Relaxed surfaces of Y6IrO12 (R-3)

Miller indices refer to the conventional cell with roughly a = 9.8 Å, c = 9.3 Å. A slab's termination, or an adsorbate's site, needn't be the most stable one. Unless it was free, the lattice is the bulk crystal's, which may come from another functional.

A (0001) slab (8 Ir, 96 O and 48 Y atoms), relaxed in r2SCAN:
152
Lattice="9.7557 0 0 0 16.8974 0 0 0 26.6892" pbc="T T F"
O 0.47 1.619 7.78
O 6.044 7.231 7.78
O 3.24 8.047 7.78
O 5.348 10.068 7.78
O 1.167 15.68 7.78
O 8.118 16.496 7.78
O 4.154 0.992 8.065
O 6.82 3.101 8.066
O 3.66 4.355 8.066
O 9.032 9.441 8.065
O 1.942 11.55 8.066
O 8.538 12.804 8.066
Y 6.316 1.045 8.535
Y 2.626 2.456 8.535
Y 5.692 4.947 8.535
Y 1.438 9.494 8.535
Y 7.504 10.905 8.535
Y 0.814 13.395 8.535
Ir 0 0 8.663
Ir 4.878 8.448 8.663
Y 8.859 3.368 8.942
Y 2.409 5.988 8.942
Y 8.243 7.541 8.942
Y 3.981 11.817 8.942
Y 7.287 14.437 8.942
Y 3.365 15.99 8.942
O 1.191 4.048 9.245
O 7.789 5.393 9.245
O 0.776 7.456 9.246
O 6.069 12.497 9.245
O 2.911 13.842 9.245
O 5.654 15.905 9.246
O 1.649 0.415 9.762
O 8.572 1.221 9.763
O 4.412 6.813 9.763
O 6.527 8.864 9.762
O 3.694 9.67 9.763
O 9.29 15.262 9.763
O 5.946 1.552 10.766
O 3.248 2.524 10.765
O 5.439 4.374 10.766
O 1.068 10 10.766
O 8.126 10.972 10.765
O 0.561 12.823 10.766
O 8.944 3.727 11.147
O 2.056 5.882 11.147
O 8.511 7.289 11.147
O 4.066 12.176 11.147
O 6.934 14.331 11.147
O 3.633 15.737 11.147
Y 1.409 3.837 11.55
Y 7.497 5.31 11.55
Y 0.85 7.75 11.551
Y 6.287 12.286 11.55
Y 2.619 13.758 11.55
Y 5.728 16.199 11.551
Ir 4.878 2.816 11.818
Ir 0 11.265 11.818
Y 2.262 0.388 11.996
Y 8.289 1.765 11.996
Y 4.083 6.296 11.996
Y 7.139 8.837 11.996
Y 3.411 10.214 11.996
Y 8.961 14.745 11.996
O 0.754 1.908 12.422
O 6.153 6.842 12.421
O 2.849 8.148 12.422
O 5.632 10.356 12.422
O 1.275 15.291 12.421
O 7.727 16.596 12.422
O 4.353 1.27 12.848
O 6.478 3.135 12.849
O 3.802 4.043 12.848
O 9.231 9.719 12.848
O 1.601 11.583 12.849
O 8.679 12.492 12.848
O 1.076 4.406 13.841
O 8.155 5.314 13.841
O 0.525 7.178 13.841
O 5.954 12.854 13.841
O 3.277 13.763 13.841
O 5.403 15.627 13.841
O 2.029 0.301 14.268
O 8.48 1.607 14.268
O 4.124 6.541 14.267
O 6.907 8.75 14.268
O 3.602 10.055 14.268
O 9.002 14.99 14.267
Y 0.795 2.153 14.693
Y 6.345 6.684 14.693
Y 2.616 8.06 14.693
Y 5.673 10.601 14.693
Y 1.467 15.133 14.693
Y 7.494 16.509 14.693
Ir 0 5.632 14.871
Ir 4.878 14.081 14.871
Y 4.028 0.699 15.139
Y 7.136 3.139 15.139
Y 3.469 4.611 15.139
Y 8.906 9.147 15.139
Y 2.259 11.588 15.139
Y 8.347 13.06 15.139
O 6.122 1.16 15.543
O 2.822 2.567 15.542
O 5.69 4.722 15.543
O 1.244 9.609 15.543
O 7.7 11.015 15.542
O 0.812 13.171 15.543
O 9.194 4.075 15.923
O 1.629 5.925 15.924
O 8.688 6.897 15.924
O 4.316 12.524 15.923
O 6.507 14.374 15.924
O 3.81 15.346 15.924
O 0.466 1.635 16.926
O 6.062 7.228 16.926
O 3.229 8.034 16.927
O 5.343 10.084 16.926
O 1.184 15.677 16.926
O 8.106 16.482 16.927
O 4.101 0.993 17.443
O 6.845 3.056 17.444
O 3.687 4.4 17.444
O 8.979 9.442 17.443
O 1.967 11.504 17.444
O 8.565 12.849 17.444
Y 6.391 0.908 17.747
Y 2.469 2.46 17.747
Y 5.774 5.081 17.747
Y 1.513 9.356 17.747
Y 7.346 10.909 17.747
Y 0.896 13.53 17.747
Ir 0 0 18.026
Ir 4.878 8.449 18.026
Y 8.941 3.502 18.154
Y 2.252 5.992 18.155
Y 8.318 7.403 18.155
Y 4.063 11.951 18.154
Y 7.13 14.441 18.155
Y 3.44 15.852 18.155
O 1.218 4.093 18.624
O 7.814 5.347 18.623
O 0.724 7.457 18.624
O 6.096 12.542 18.624
O 2.936 13.796 18.623
O 5.602 15.906 18.624
O 1.638 0.402 18.909
O 8.589 1.218 18.909
O 4.408 6.83 18.909
O 6.516 8.85 18.909
O 3.711 9.666 18.909
O 9.286 15.278 18.909

A (21-31) slab (4 Ir, 48 O and 24 Y atoms), relaxed in r2SCAN:
76
Lattice="6.433 0 0 2.8929 13.1809 0 0 0 26.6166" pbc="T T F"
O 6.426 7.65 7.736
O 3.089 9.34 7.862
O 6.109 11.511 7.928
O 3.04 5.858 8.088
O 0.45 0.245 8.317
O 2.791 1.679 8.404
Y 7.308 9.587 8.436
Y 4.38 7.627 8.506
Y 7.364 13.082 8.666
Y 4.085 11.042 8.795
Y 3.924 4.069 8.887
Y 7.492 6.151 8.916
Ir 1.027 1.909 8.975
O 5.547 2.331 9.122
O 1.535 3.748 9.312
O 5.416 5.637 9.442
O 8.324 11.29 9.5
O 5.299 9.349 9.667
O 8.111 8.049 10.032
O 4.145 0.152 10.764
O 1.065 1.597 10.807
O 3.954 3.946 11.02
O 4.073 11.506 11.042
O 1.35 5.797 11.351
O 3.788 7.253 11.499
Y 5.102 2.012 11.563
Y 5.417 5.62 11.687
Y 8.357 11.606 11.698
Y 4.911 9.561 11.829
Y 1.964 3.604 11.899
Ir 1.953 7.615 11.858
Y 5.165 13.082 12.067
O 6.474 7.88 12.276
O 2.496 9.398 12.31
O 6.263 3.609 12.524
O 6.36 11.243 12.531
O 3.204 1.864 12.72
O 6.238 0.377 12.839
O 2.123 7.207 13.779
O 5.157 5.72 13.898
O 2.098 3.975 14.094
O 4.894 9.522 14.087
O 8.758 11.367 14.308
O 4.781 12.885 14.342
Y 6.089 7.683 14.551
Y 6.398 3.98 14.719
Y 6.343 11.204 14.789
Ir 9.301 13.149 14.76
Y 2.944 1.964 14.931
Y 2.898 9.159 14.921
O 4.573 0.331 15.119
Y 3.259 5.572 15.055
O 0.578 1.787 15.267
O 4.408 3.638 15.598
O 7.181 9.259 15.576
O 7.296 5.988 15.811
O 4.216 7.432 15.854
O 3.143 12.716 16.585
O 5.955 11.415 16.951
O 2.93 9.475 17.118
O 2.946 1.947 17.176
O 6.827 3.836 17.306
O 2.815 5.252 17.496
Ir 7.335 5.675 17.643
Y 0.87 1.433 17.702
Y 4.438 3.515 17.731
Y 7.17 9.723 17.823
Y 3.89 7.682 17.952
Y 6.874 13.137 18.112
O 5.571 5.905 18.214
Y 3.947 11.177 18.182
O 7.913 7.338 18.303
O 5.321 1.726 18.53
O 5.145 9.254 18.69
O 8.165 11.425 18.756
O 4.828 13.115 18.882
